Relaxed structures from a DFT study of a free-standing (01-12) film of 10 cation layers cut from α (corundum, R-3c) Al2O3; indexed on a 4.8 × 4.8 × 13.0 Å cell, bare

They can include metastable forms, forms that only their symmetry keeps from distorting, and reference structures, such as a clean host or a free molecule. Many lattices were held, and may come from another functional. Learned potentials proposed many of the starting structures, and made any amorphous part.

A film (20 Al and 30 O atoms), relaxed in r2SCAN+rVV10:
50
Lattice="4.7496 0 0 0 5.1177 0 0 0 29.9" pbc="T T F"
O 3.961 0.388 6.988
O 3.117 2.947 6.988
Al 4.594 2.054 7.394
Al 2.484 4.613 7.394
O 1.422 0.97 7.905
O 0.907 3.529 7.905
Al 2.337 2.411 8.67
Al 4.741 4.97 8.67
O 3.993 1.671 9.122
O 3.085 4.23 9.122
O 1.619 2.493 10.391
O 0.709 5.051 10.391
Al 4.729 1.723 10.786
Al 2.348 4.282 10.786
O 3.273 0.605 11.497
O 3.804 3.164 11.497
Al 2.356 2.05 12.185
Al 4.721 4.609 12.185
O 0.71 1.279 12.539
O 1.617 3.838 12.539
O 3.077 2.137 13.889
O 3.999 4.695 13.889
Al 4.725 1.367 14.243
Al 2.351 3.926 14.243
O 1.431 0.252 14.95
O 0.895 2.811 14.95
Al 2.351 1.697 15.657
Al 4.725 4.256 15.657
O 3.998 0.927 16.011
O 3.077 3.486 16.012
O 1.616 1.785 17.361
O 0.708 4.344 17.361
Al 4.719 1.014 17.715
Al 2.354 3.573 17.715
O 3.801 2.459 18.403
O 3.271 5.018 18.403
Al 2.346 1.341 19.114
Al 4.726 3.899 19.114
O 0.706 0.571 19.509
O 1.616 3.13 19.509
O 3.082 1.393 20.778
O 3.99 3.952 20.778
Al 4.738 0.654 21.229
Al 2.333 3.213 21.23
O 0.903 2.095 21.995
O 1.418 4.653 21.995
Al 2.481 1.011 22.506
Al 4.59 3.57 22.506
O 3.957 0.118 22.912
O 3.114 2.677 22.912
